Relaxed structures: P-62m CaAgAs(10-10) on F-43m GaSb(111)A

2 cells of CaAgAs(10-10) on 4 of GaSb(111)A, with [1-213] along [10-1]; the film is strained by +4.2% and +1.3% in the plane and −1.6% along its normal. The learned potential PET-MAD placed the film on the substrate, for up to three pairs of terminations. DFT then relaxed up to 6 Å on each side of the interface, with the rest of the substrate held and the rest of the film rigid, and the same atoms of each slab alone.

The interface (24 Ag, 24 As, 24 Ca, 28 Ga and 28 Sb atoms), relaxed in r2SCAN+rVV10:
128
Lattice="8.6404 0 0 -4.3202 7.4828 0 0 0 61.44" pbc="T T F"
Ga 6.496 1.234 6.872
Sb -2.151 6.231 7.987
Sb 4.427 2.434 8.249
Sb -0.083 2.436 8.254
Sb 2.173 6.338 8.254
Ga 2.172 3.735 8.829
Ga -2.151 3.876 9.176
Ga -4.188 7.411 9.176
Ga -0.111 7.408 9.174
Sb 2.162 3.74 11.642
Sb -2.159 3.747 11.816
Sb -4.312 7.479 11.814
Sb -0.005 7.479 11.813
Ga 2.16 1.247 12.649
Ga 6.48 1.247 12.649
Ga 0 4.989 12.649
Ga 4.32 4.989 12.649
Sb 2.16 1.247 15.295
Sb 6.48 1.247 15.295
Sb 0 4.989 15.295
Sb 4.32 4.989 15.295
Ga 0 2.494 16.177
Ga 4.32 2.494 16.177
Ga -2.16 6.236 16.177
Ga 2.16 6.236 16.177
Sb 0 2.494 18.822
Sb 4.32 2.494 18.822
Sb -2.16 6.236 18.822
Sb 2.16 6.236 18.822
Ga 0 0 19.704
Ga 4.32 0 19.704
Ga -2.16 3.741 19.704
Ga 2.16 3.741 19.704
Sb 0 0 22.35
Sb 4.32 0 22.35
Sb -2.16 3.741 22.35
Sb 2.16 3.741 22.35
Ga 2.16 1.247 23.232
Ga 6.48 1.247 23.232
Ga 0 4.989 23.232
Ga 4.32 4.989 23.232
Sb 4.275 4.988 25.849
Sb 6.458 1.222 25.85
Sb 2.144 1.258 25.89
Sb -0.031 5.004 25.919
Ga -0.056 2.482 26.747
Ga 4.335 2.508 26.73
Ga -2.239 6.235 26.768
Ga 2.154 6.238 26.805
Sb 0.024 2.19 29.413
Sb 4.406 2.547 29.404
Sb 2.316 6.32 29.435
Sb -2.509 6.546 29.429
Ga -1.923 3.961 29.689
Ga 2.03 3.762 30.003
Ga -0.058 7.345 29.984
Ca 6.564 1.209 31.89
Ca 4.334 5.06 31.91
Ag 1.389 0.782 32.255
Ag -0.805 4.516 32.255
As 1.817 3.539 32.426
As -0.33 7.251 32.411
Ag 3.664 2.093 33.64
Ag 1.498 5.838 33.672
As 6.035 3.471 33.947
As 3.888 7.225 33.983
Ca 0.317 2.662 34.661
Ca -1.844 6.411 34.66
Ca 5.739 0.805 35.572
Ca 3.578 4.542 35.572
As 2.795 1.594 36.167
As 0.626 5.332 36.173
Ag 0.321 0.184 36.629
Ag -1.839 3.926 36.629
As 7.115 1.605 38.153
Ag 4.428 2.519 38.152
Ca 1.136 3.124 38.156
As 4.955 5.347 38.153
Ag 2.268 6.261 38.152
Ca -1.024 6.865 38.156
Ag 0.318 0.185 39.676
Ag -1.842 3.926 39.676
As 2.781 1.588 40.191
As 0.621 5.329 40.191
Ca 5.741 0.811 40.691
Ca 3.581 4.552 40.691
Ca 0.339 2.682 41.736
Ca -1.821 6.424 41.736
As 6.021 3.457 42.239
As 3.861 7.198 42.239
Ag 3.561 2.055 42.749
Ag 1.401 5.796 42.749
Ag 1.188 0.648 44.273
Ca 6.537 1.253 44.276
As 1.715 3.476 44.273
Ag -0.972 4.39 44.273
Ca 4.377 4.995 44.276
As -0.446 7.217 44.273
Ag 3.559 2.056 45.797
Ag 1.398 5.797 45.797
As 6.021 3.459 46.311
As 3.861 7.2 46.311
Ca 0.34 2.682 46.811
Ca -1.82 6.423 46.811
Ca 5.739 0.812 47.857
Ca 3.579 4.553 47.857
As 2.78 1.586 48.359
As 0.62 5.327 48.359
Ag 0.321 0.184 48.869
Ag -1.839 3.926 48.869
As 7.136 1.62 50.302
As 4.976 5.361 50.302
Ag 4.388 2.528 50.373
Ca 1.122 3.129 50.397
Ag 2.228 6.269 50.373
Ca -1.038 6.871 50.397
Ag 0.322 0.18 51.845
Ag -1.839 3.922 51.845
As 2.736 1.563 52.439
As 0.576 5.304 52.439
Ca 5.922 0.915 52.838
Ca 3.762 4.656 52.838
Ca 0.241 2.621 54.034
Ca -1.919 6.363 54.034
As 6.148 3.536 54.417
As 3.988 7.278 54.417
Ag 3.942 2.267 54.593
Ag 1.782 6.008 54.593

The strained slab of P-62m CaAgAs(10-10) alone (24 Ag, 24 As and 24 Ca atoms), relaxed in r2SCAN+rVV10:
72
Lattice="8.6404 0 0 -4.3202 7.4828 0 0 0 35.84" pbc="T T F"
Ca 6.397 1.206 6.711
As 1.746 3.503 6.663
Ca 4.236 4.947 6.711
As -0.414 7.245 6.663
Ag 1.392 0.811 6.904
Ag -0.768 4.552 6.905
Ag 3.578 2.068 8.168
Ag 1.418 5.811 8.168
As 5.974 3.456 8.56
As 3.814 7.197 8.56
Ca 0.367 2.713 9.159
Ca -1.793 6.455 9.158
Ca 5.688 0.793 10.197
Ca 3.528 4.534 10.197
As 2.751 1.587 10.744
As 0.591 5.328 10.744
Ag 0.295 0.19 11.205
Ag -1.865 3.931 11.205
As 7.089 1.61 12.729
Ag 4.402 2.524 12.728
Ca 1.111 3.129 12.732
As 4.929 5.352 12.729
Ag 2.242 6.266 12.728
Ca -1.05 6.87 12.732
Ag 0.292 0.19 14.252
Ag -1.868 3.932 14.252
As 2.755 1.593 14.767
As 0.595 5.335 14.767
Ca 5.715 0.816 15.267
Ca 3.555 4.558 15.267
Ca 0.313 2.688 16.313
Ca -1.847 6.429 16.313
As 5.995 3.462 16.815
As 3.835 7.203 16.815
Ag 3.535 2.06 17.325
Ag 1.375 5.802 17.325
Ag 1.162 0.654 18.849
As 1.689 3.481 18.849
Ag -0.998 4.395 18.849
As -0.471 7.223 18.849
Ca 6.511 1.258 18.852
Ca 4.351 5 18.852
Ag 3.533 2.061 20.373
Ag 1.373 5.802 20.373
As 5.995 3.464 20.887
As 3.835 7.205 20.887
Ca 0.315 2.687 21.388
Ca -1.846 6.428 21.388
Ca 5.713 0.817 22.433
Ca 3.553 4.558 22.433
As 2.755 1.591 22.935
As 0.594 5.332 22.935
Ag 0.295 0.19 23.445
Ag -1.865 3.931 23.445
As 7.111 1.625 24.879
Ag 4.363 2.533 24.949
As 4.95 5.366 24.879
Ag 2.203 6.274 24.949
Ca 1.096 3.135 24.973
Ca -1.064 6.876 24.973
Ag 0.296 0.186 26.421
Ag -1.865 3.927 26.421
As 2.71 1.568 27.015
As 0.55 5.309 27.015
Ca 5.896 0.92 27.414
Ca 3.736 4.661 27.414
Ca 0.215 2.626 28.61
Ca -1.945 6.368 28.61
As 6.122 3.542 28.993
As 3.962 7.283 28.993
Ag 3.916 2.272 29.169
Ag 1.756 6.014 29.169

The interface (24 Ag, 24 As, 24 Ca, 28 Ga and 28 Sb atoms), relaxed in r2SCAN+rVV10:
128
Lattice="8.6404 0 0 -4.3202 7.4828 0 0 0 61.44" pbc="T T F"
Ga 6.496 1.234 6.888
Sb -2.151 6.231 8.004
Sb -0.083 2.436 8.271
Sb 4.427 2.434 8.265
Sb 2.173 6.338 8.271
Ga 2.172 3.735 8.845
Ga -2.151 3.876 9.192
Ga -4.188 7.411 9.193
Ga -0.111 7.408 9.19
Sb 2.162 3.74 11.659
Sb -2.159 3.747 11.832
Sb -4.312 7.479 11.831
Sb -0.005 7.479 11.83
Ga 2.16 1.247 12.666
Ga 6.48 1.247 12.666
Ga 0 4.989 12.666
Ga 4.32 4.989 12.666
Sb 2.16 1.247 15.311
Sb 6.48 1.247 15.311
Sb 0 4.989 15.311
Sb 4.32 4.989 15.311
Ga 0 2.494 16.193
Ga 4.32 2.494 16.193
Ga -2.16 6.236 16.193
Ga 2.16 6.236 16.193
Sb 0 2.494 18.839
Sb 4.32 2.494 18.839
Sb -2.16 6.236 18.839
Sb 2.16 6.236 18.839
Ga 0 0 19.721
Ga 4.32 0 19.721
Ga -2.16 3.741 19.721
Ga 2.16 3.741 19.721
Sb 0 0 22.366
Sb 4.32 0 22.366
Sb -2.16 3.741 22.366
Sb 2.16 3.741 22.366
Ga 2.16 1.247 23.248
Ga 6.48 1.247 23.248
Ga 0 4.989 23.248
Ga 4.32 4.989 23.248
Sb 2.173 1.229 25.869
Sb 6.549 1.205 25.897
Sb 4.345 4.987 25.87
Sb -0.009 4.994 25.954
Ga 4.361 2.47 26.635
Ga 0.055 2.487 26.828
Ga -2.177 6.248 26.847
Ga 2.195 6.187 26.834
Sb 4.391 2.452 29.234
Sb -2.586 6.491 29.433
Sb -0.081 2.374 29.551
Sb 2.257 6.386 29.556
Ga 2.211 3.716 30.026
Ga -2.164 3.953 30.067
Ga -0.165 7.366 30.057
Ag 1.466 1.637 31.764
Ag 3.576 5.334 31.794
Ca 6.693 1.103 32.322
As 3.741 0.317 32.464
As 5.877 4.047 32.467
Ca 0.203 4.838 32.455
Ca 3.513 2.921 33.789
Ca -2.952 6.666 33.805
As 0.49 2.159 34.212
As 2.667 5.932 34.224
Ag -1.811 3.503 34.847
Ag 0.359 7.259 34.849
Ca 7.479 0.642 36.249
Ca 1.008 4.374 36.245
Ag 2.1 1.252 36.282
As 4.833 2.173 36.337
Ag 4.262 4.993 36.282
As -1.633 5.906 36.339
Ag -1.948 3.602 37.804
Ag 0.212 7.343 37.804
As 0.498 2.171 38.319
As 2.658 5.912 38.319
Ca 3.465 2.961 38.819
Ca -3.015 6.702 38.819
Ca 6.705 1.091 39.864
Ca 0.225 4.833 39.864
As 3.736 0.299 40.366
As 5.896 4.041 40.366
Ag 1.293 1.729 40.877
Ag 3.453 5.47 40.877
As 8.08 0.297 42.401
Ca 4.246 2.492 42.404
Ag -1.112 3.08 42.4
As 1.6 4.038 42.401
Ca -2.234 6.234 42.404
Ag 1.048 6.822 42.4
Ag 1.292 1.731 43.924
Ag 3.452 5.473 43.924
As 3.738 0.3 44.439
As 5.898 4.042 44.439
Ca 6.705 1.09 44.939
Ca 0.225 4.831 44.939
Ca 3.465 2.962 45.985
Ca -3.015 6.704 45.985
As 0.496 2.17 46.487
As 2.656 5.912 46.487
Ag -1.948 3.6 46.997
Ag 0.212 7.341 46.997
Ca 7.486 0.622 48.524
Ag 2.128 1.21 48.521
As 4.84 2.167 48.522
Ca 1.006 4.363 48.524
Ag 4.288 4.951 48.521
As -1.64 5.909 48.522
Ag -1.948 3.602 50.045
Ag 0.212 7.343 50.045
As 0.499 2.164 50.511
As 2.659 5.906 50.511
Ca 3.429 2.974 51.04
Ca -3.051 6.715 51.04
Ca 6.749 1.058 52.055
Ca 0.268 4.799 52.055
As 3.729 0.306 52.696
As 5.889 4.047 52.696
Ag 1.292 1.713 53.08
Ag 3.452 5.454 53.08
Ag -0.902 2.979 54.342
Ag 1.258 6.721 54.342
Ca 4.117 2.579 54.521
Ca -2.363 6.32 54.521
As 8.093 0.282 54.577
As 1.613 4.024 54.577

The strained slab of P-62m CaAgAs(10-10) alone (24 Ag, 24 As and 24 Ca atoms), relaxed in r2SCAN+rVV10:
72
Lattice="8.6404 0 0 -4.3202 7.4828 0 0 0 35.84" pbc="T T F"
Ag 1.67 1.504 6.634
Ag 3.83 5.245 6.634
As 3.872 0.232 6.854
As 6.032 3.973 6.853
Ca 6.621 1.139 7.204
Ca 0.141 4.88 7.205
Ca 3.666 2.845 8.404
Ca -2.814 6.587 8.404
As 0.475 2.192 8.806
As 2.635 5.934 8.806
Ag -1.9 3.568 9.399
Ag 0.261 7.309 9.399
Ca 7.503 0.628 10.855
Ag 2.12 1.247 10.892
As 4.874 2.151 10.95
Ca 1.022 4.37 10.855
Ag 4.28 4.988 10.892
As -1.606 5.892 10.949
Ag -1.927 3.592 12.396
Ag 0.233 7.333 12.396
As 0.519 2.16 12.911
As 2.679 5.902 12.911
Ca 3.486 2.95 13.411
Ca -2.994 6.692 13.411
Ca 6.726 1.081 14.456
Ca 0.246 4.822 14.456
As 3.757 0.289 14.958
As 5.918 4.03 14.958
Ag 1.314 1.719 15.469
Ag 3.474 5.46 15.469
As 8.101 0.286 16.993
Ca 4.267 2.482 16.996
Ag -1.091 3.07 16.992
As 1.621 4.028 16.993
Ca -2.213 6.223 16.996
Ag 1.07 6.811 16.992
Ag 1.313 1.721 18.516
Ag 3.473 5.462 18.516
As 3.759 0.29 19.031
As 5.92 4.031 19.031
Ca 6.727 1.079 19.531
Ca 0.246 4.821 19.531
Ca 3.486 2.952 20.577
Ca -2.994 6.693 20.577
As 0.517 2.16 21.079
As 2.677 5.901 21.079
Ag -1.926 3.589 21.589
Ag 0.234 7.331 21.589
Ca 7.508 0.611 23.116
Ag 2.15 1.199 23.113
As 4.861 2.157 23.114
Ca 1.027 4.353 23.116
Ag 4.31 4.941 23.113
As -1.619 5.899 23.114
Ag -1.927 3.592 24.637
Ag 0.233 7.333 24.637
As 0.52 2.154 25.102
As 2.681 5.895 25.102
Ca 3.45 2.963 25.632
Ca -3.03 6.705 25.632
Ca 6.77 1.047 26.647
Ca 0.289 4.789 26.647
As 3.75 0.295 27.288
As 5.91 4.037 27.288
Ag 1.313 1.702 27.672
Ag 3.474 5.444 27.672
Ag -0.881 2.969 28.934
Ag 1.279 6.71 28.934
Ca 4.138 2.568 29.113
Ca -2.342 6.31 29.113
As 8.114 0.272 29.169
As 1.634 4.013 29.169

The interface (24 Ag, 24 As, 24 Ca, 28 Ga and 28 Sb atoms), relaxed in r2SCAN+rVV10:
128
Lattice="8.6404 0 0 -4.3202 7.4828 0 0 0 61.44" pbc="T T F"
Ga 6.496 1.234 6.724
Sb -2.151 6.231 7.84
Sb -0.083 2.436 8.107
Sb 4.427 2.434 8.101
Sb 2.173 6.338 8.107
Ga 2.172 3.735 8.681
Ga -2.151 3.876 9.028
Ga -4.188 7.411 9.029
Ga -0.111 7.408 9.026
Sb 2.162 3.74 11.495
Sb -2.159 3.747 11.668
Sb -4.312 7.479 11.667
Sb -0.005 7.479 11.666
Ga 2.16 1.247 12.502
Ga 6.48 1.247 12.502
Ga 0 4.989 12.502
Ga 4.32 4.989 12.502
Sb 2.16 1.247 15.147
Sb 6.48 1.247 15.147
Sb 0 4.989 15.147
Sb 4.32 4.989 15.147
Ga 0 2.494 16.029
Ga 4.32 2.494 16.029
Ga -2.16 6.236 16.029
Ga 2.16 6.236 16.029
Sb 0 2.494 18.675
Sb 4.32 2.494 18.675
Sb -2.16 6.236 18.675
Sb 2.16 6.236 18.675
Ga 0 0 19.557
Ga 4.32 0 19.557
Ga -2.16 3.741 19.557
Ga 2.16 3.741 19.557
Sb 0 0 22.202
Sb 4.32 0 22.202
Sb -2.16 3.741 22.202
Sb 2.16 3.741 22.202
Ga 2.16 1.247 23.084
Ga 6.48 1.247 23.084
Ga 0 4.989 23.084
Ga 4.32 4.989 23.084
Sb 2.136 1.223 25.696
Sb 4.327 5.016 25.696
Sb 6.53 1.215 25.767
Sb 0.004 4.982 25.785
Ga 4.311 2.496 26.395
Ga -2.161 6.232 26.635
Ga 0.036 2.496 26.709
Ga 2.173 6.198 26.707
Sb 4.382 2.45 29.003
Sb -2.651 6.51 29.177
Sb -0.02 2.339 29.483
Sb 2.276 6.321 29.481
Ga 2.222 3.7 29.785
Ga -2.242 3.985 29.791
Ga -0.261 7.419 29.791
Ca 6.476 1.239 31.588
Ca -0.055 5.009 31.63
As 3.691 0.361 32.223
As 5.843 4.088 32.223
Ag 1.346 1.802 32.359
Ag 3.418 5.393 32.352
As 1.508 4.105 33.947
As 7.988 0.361 33.957
Ca 4.104 2.607 34.032
Ca -2.407 6.365 34.011
Ag -1.179 3.133 34.108
Ag 1.005 6.918 34.109
Ag 1.159 1.802 35.522
Ag 3.328 5.559 35.522
As 3.614 0.393 36.072
As 5.777 4.138 36.072
Ca 6.597 1.166 36.539
Ca 0.106 4.914 36.53
Ca 3.349 3.045 37.581
Ca -3.131 6.786 37.581
As 0.38 2.253 38.083
As 2.54 5.994 38.083
Ag -2.063 3.682 38.594
Ag 0.097 7.424 38.594
Ca 7.37 0.704 40.121
Ag 2.013 1.292 40.117
As 4.724 2.25 40.118
Ca 0.89 4.446 40.121
Ag 4.173 5.034 40.117
As -1.756 5.992 40.118
Ag -2.064 3.685 41.642
Ag 0.096 7.426 41.642
As 0.382 2.254 42.156
As 2.542 5.995 42.156
Ca 3.349 3.043 42.656
Ca -3.131 6.785 42.656
Ca 6.589 1.174 43.702
Ca 0.109 4.916 43.702
As 3.62 0.382 44.204
As 5.78 4.123 44.204
Ag 1.177 1.812 44.714
Ag 3.337 5.553 44.714
As 7.964 0.38 46.239
Ca 4.13 2.575 46.241
Ag -1.228 3.163 46.238
As 1.484 4.121 46.239
Ca -2.35 6.316 46.241
Ag 0.932 6.904 46.238
Ag 1.176 1.814 47.762
Ag 3.336 5.555 47.762
As 3.622 0.383 48.276
As 5.782 4.124 48.276
Ca 6.59 1.173 48.777
Ca 0.109 4.914 48.777
Ca 3.349 3.045 49.822
Ca -3.131 6.786 49.822
As 0.38 2.258 50.282
As 2.54 5.999 50.282
Ag -2.086 3.69 50.797
Ag 0.074 7.432 50.797
Ag 2.023 1.319 52.297
Ag 4.183 5.061 52.297
Ca 7.409 0.697 52.362
As 4.724 2.249 52.445
Ca 0.928 4.439 52.362
As -1.756 5.99 52.445
Ag -1.748 3.489 53.635
Ag 0.412 7.231 53.635
As 0.479 2.202 54.366
As 2.639 5.944 54.366
Ca 3.115 3.175 54.751
Ca -3.365 6.917 54.751

The strained slab of P-62m CaAgAs(10-10) alone (24 Ag, 24 As and 24 Ca atoms), relaxed in r2SCAN+rVV10:
72
Lattice="8.6404 0 0 -4.3202 7.4828 0 0 0 38.4" pbc="T T F"
Ca 6.327 1.316 7.62
Ca -0.155 5.057 7.619
As 3.69 0.344 8.01
As 5.848 4.085 8.01
Ag 1.445 1.641 8.74
Ag 3.603 5.383 8.741
As 7.919 0.397 9.929
As 1.437 4.137 9.928
Ca 4.116 2.592 9.993
Ca -2.364 6.334 9.993
Ag -1.283 3.217 10.078
Ag 0.878 6.957 10.077
Ag 1.112 1.835 11.581
Ag 3.27 5.578 11.58
As 3.574 0.412 12.091
As 5.733 4.154 12.092
Ca 6.551 1.187 12.543
Ca 0.07 4.928 12.543
Ca 3.314 3.058 13.598
Ca -3.166 6.8 13.598
As 0.345 2.266 14.1
As 2.505 6.008 14.1
Ag -2.098 3.696 14.611
Ag 0.062 7.437 14.611
Ca 7.335 0.718 16.138
Ag 1.978 1.306 16.134
As 4.689 2.264 16.135
Ca 0.855 4.459 16.138
Ag 4.138 5.047 16.134
As -1.791 6.005 16.135
Ag -2.099 3.698 17.658
Ag 0.061 7.44 17.658
As 0.347 2.267 18.173
As 2.507 6.008 18.173
Ca 3.314 3.057 18.673
Ca -3.166 6.798 18.673
Ca 6.554 1.188 19.719
Ca 0.074 4.929 19.719
As 3.585 0.396 20.221
As 5.746 4.137 20.221
Ag 1.142 1.825 20.731
Ag 3.302 5.567 20.731
As 7.929 0.393 22.255
Ca 4.095 2.588 22.258
Ag -1.263 3.177 22.255
As 1.449 4.134 22.255
Ca -2.385 6.33 22.258
Ag 0.898 6.918 22.255
Ag 1.141 1.827 23.779
Ag 3.301 5.569 23.779
As 3.587 0.396 24.293
As 5.747 4.138 24.293
Ca 6.555 1.186 24.794
Ca 0.074 4.928 24.794
Ca 3.314 3.058 25.839
Ca -3.166 6.8 25.839
As 0.345 2.272 26.299
As 2.505 6.013 26.299
Ag -2.121 3.704 26.814
Ag 0.039 7.445 26.814
Ag 1.988 1.333 28.314
Ag 4.148 5.074 28.314
Ca 7.374 0.711 28.379
Ca 0.893 4.452 28.379
As 4.689 2.262 28.462
As -1.791 6.003 28.462
Ag -1.783 3.503 29.652
Ag 0.377 7.244 29.652
As 0.444 2.216 30.383
As 2.604 5.957 30.383
Ca 3.08 3.188 30.768
Ca -3.4 6.93 30.768
